Relaxed surfaces of Zr2Te3 (R-3)

Miller indices refer to the conventional cell with roughly a = 7.0 Å, c = 20.3 Å. A slab's termination, or an adsorbate's site, needn't be the most stable one. Unless it was free, the lattice is the bulk crystal's, which may come from another functional.

A (2-1-13) slab (24 Te and 16 Zr atoms), relaxed in r2SCAN+rVV10 with the first 20 atoms held:
40
Lattice="7.829 0 0 3.1155 11.6893 0 0 0 26.1111" pbc="T T F"
Zr 3.115 5.429 10.598
Te 4.464 0.978 11.878
Te 6.508 8.603 11.9
Te 5.558 4.793 12.02
Zr 7.03 2.3 12.147
Zr 8.17 6.169 12.092
Zr 9.006 10.119 12.201
Te 3.789 11.495 12.273
Te 1.767 3.621 12.415
Te 2.838 7.686 12.393
Zr 6.231 10.859 13.696
Te 6.508 2.343 14.998
Te 7.58 6.407 14.976
Te 8.673 10.223 15.118
Zr 2.316 7.729 15.245
Zr 3.456 11.598 15.19
Zr 1.177 3.86 15.299
Te 3.789 5.235 15.371
Te 2.838 1.426 15.491
Te 4.882 9.051 15.513
Te 6.039 11.024 7.942
Te 4.579 7.131 8.639
Te 3.542 3.223 8.688
Te 7.604 2.412 9.102
Te 8.492 6.123 9.113
Te 9.509 9.832 9.128
Zr 5.187 0.836 9.238
Zr 6.998 8.579 9.225
Zr 5.949 4.635 9.298
Zr 3.729 11.564 9.542
Zr 6.21 4.586 16.927
Te 7.522 0.07 18.078
Zr 3.406 5.463 18.108
Zr 2.257 1.318 18.177
Te 9.676 7.89 18.189
Zr 4.347 9.322 18.186
Te 8.704 3.923 18.287
Te 5.834 6.849 18.714
Te 4.675 2.929 18.769
Te 6.559 10.736 19.242

A (2-1-13) slab (24 Te and 16 Zr atoms), relaxed in r2SCAN+rVV10 with the first 11 atoms held:
40
Lattice="7.829 0 0 3.1155 11.6893 0 0 0 27.5335" pbc="T T F"
Zr 7.829 6.26 12.02
Te 1.349 1.808 13.3
Te 3.393 9.433 13.322
Te 2.442 5.624 13.443
Zr 5.054 6.999 13.515
Zr 3.914 3.13 13.569
Zr 5.89 10.95 13.624
Te 5.387 0.636 13.696
Te 6.48 4.452 13.838
Te 7.552 8.516 13.816
Zr 0 0 15.118
Te 2.667 1.502 7.471
Zr 4.652 0.859 9.143
Te 7.409 0.079 9.643
Te 9.268 7.94 10.029
Te 8.226 4.09 10.088
Zr 1.985 1.645 10.369
Te 5.364 6.925 10.533
Zr 3.841 9.374 10.639
Te 4.502 3.155 10.706
Zr 2.794 5.467 10.704
Te 6.423 10.665 10.686
Te 3.367 3.219 16.425
Te 4.315 7.227 16.372
Te 5.551 11.095 16.54
Zr 5.06 0.794 16.632
Te 8.484 6.066 16.605
Te 7.584 2.351 16.707
Zr 6.899 8.456 16.678
Te 9.516 9.812 16.731
Zr 5.868 4.766 16.754
Zr 2.919 5.46 18.282
Zr 6.892 2.76 19.307
Zr 7.901 6.283 19.348
Zr 8.645 9.77 19.323
Te 6.173 8.63 19.515
Te 4.893 0.818 19.706
Te 5.344 4.997 19.708
Te 2.492 7.701 20.136
Te 1.504 3.783 20.188

A (2-1-16) slab (30 Te and 20 Zr atoms), relaxed in r2SCAN+rVV10:
50
Lattice="10.4916 0 0 -4.6496 11.1681 0 0 0 25.759" pbc="T T F"
Te -0.177 10.84 7.442
Te 1.394 7.095 7.509
Te 2.879 3.39 7.555
Te 9.686 1.849 7.908
Te -3.84 9.287 8.187
Zr 6.992 0.735 8.271
Zr 1.893 0.813 8.275
Zr 0.346 4.564 8.296
Te 8.125 5.55 8.333
Zr -1.147 8.164 8.34
Te 4.395 6.202 9.918
Te 5.981 2.631 10.004
Te 3.131 9.895 9.995
Zr 7.03 7.337 10.343
Zr 1.793 7.385 10.448
Zr 0.408 10.975 10.414
Zr 3.201 3.583 10.506
Te 2.274 0.795 10.982
Te 0.54 4.77 11.025
Te -0.848 8.4 11.101
Te 9.067 1.575 12.36
Te 7.586 5.309 12.408
Te 6.053 9.139 12.433
Zr 4.934 6.467 12.81
Zr 1.192 2.68 12.88
Zr 6.438 2.68 12.88
Zr 3.293 10.062 12.949
Te 2.174 7.39 13.326
Te 5.291 0.052 13.351
Te 3.81 3.786 13.399
Te 1.845 0.591 14.734
Te -1.417 8.129 14.658
Te 0.111 4.566 14.777
Zr 9.675 1.778 15.253
Zr 7.819 5.554 15.345
Zr 6.434 9.144 15.311
Zr 1.197 9.192 15.416
Te 6.895 2.73 15.756
Te 5.096 6.634 15.764
Te 3.832 10.327 15.841
Zr -1.118 8.365 17.419
Te 0.102 10.979 17.426
Zr 2.039 0.797 17.463
Zr 0.491 4.548 17.485
Zr 5.885 4.626 17.488
Te 1.576 7.242 17.572
Te 3.191 3.511 17.851
Te -0.494 1.971 18.204
Te -3.658 9.434 18.25
Te -2.088 5.689 18.317

A (0001) slab (24 Te and 16 Zr atoms), relaxed in r2SCAN+rVV10:
40
Lattice="6.9844 0 0 0 12.0973 0 0 0 28.4212" pbc="T T F"
Zr 6.977 0.004 7.931
Te 5.756 2.187 9.049
Te 2.338 8.053 9.047
Te 5.74 9.915 9.031
Te 2.51 12.06 9.031
Te 2.267 4.059 9.071
Te 5.834 6.014 9.066
Zr 3.402 2.104 10.83
Zr 3.509 6.038 10.771
Zr 0.068 7.964 10.797
Zr 0.037 12.091 10.758
Zr 0.021 4.103 10.965
Zr 3.439 9.98 10.953
Te 4.661 0.069 12.529
Te 1.188 1.952 12.624
Te 4.564 4.039 12.638
Te 4.725 7.969 12.621
Te 1.065 10.037 12.609
Te 1.239 6.118 12.672
Zr 6.968 4.038 14.243
Zr 3.509 10.076 14.178
Te 2.253 7.995 15.749
Te 2.304 0.064 15.797
Te 2.428 4.077 15.813
Te 5.752 6.144 15.8
Te 5.913 10.075 15.783
Te 5.815 1.947 15.893
Zr 0.053 4.133 17.468
Zr 3.471 10.011 17.456
Zr 3.424 6.149 17.624
Zr 0.09 12.01 17.592
Zr 3.456 2.022 17.663
Zr 6.967 8.075 17.65
Te 1.225 10.054 19.35
Te 0.982 2.054 19.39
Te 4.737 4.198 19.39
Te 1.154 6.061 19.374
Te 4.643 8.099 19.355
Te 4.72 11.927 19.372
Zr 3.499 2.012 20.49

A (11-20) slab (18 Te and 12 Zr atoms), relaxed in r2SCAN+rVV10:
30
Lattice="7.829 0 0 1.598 10.3692 0 0 0 24.4359" pbc="T T F"
Te 6.815 6.531 7.096
Te 0.567 2.695 7.512
Te 4.204 9.537 7.499
Zr 0.183 0.1 8.672
Zr 8.482 5.289 8.951
Zr 6.601 8.62 8.993
Zr 2.812 1.608 9.053
Te 3.338 4.409 9.754
Te 5.494 0.992 9.909
Te 1.407 7.85 9.989
Te 4.912 7.793 11.049
Te 7.135 4.153 11.07
Te 1.283 0.769 11.237
Zr 7.487 6.911 12.148
Zr 3.914 0 12.218
Zr 4.713 5.185 12.218
Zr 1.94 3.458 12.288
Te 8.144 9.6 13.199
Te 4.515 2.576 13.386
Te 2.292 6.216 13.366
Te 8.02 2.52 14.447
Te 3.933 9.377 14.527
Te 6.089 5.961 14.682
Zr 2.826 1.749 15.443
Zr 6.615 8.762 15.383
Zr 0.945 5.08 15.485
Zr 9.244 10.269 15.764
Te 5.223 0.832 16.937
Te 8.86 7.674 16.924
Te 2.612 3.838 17.34
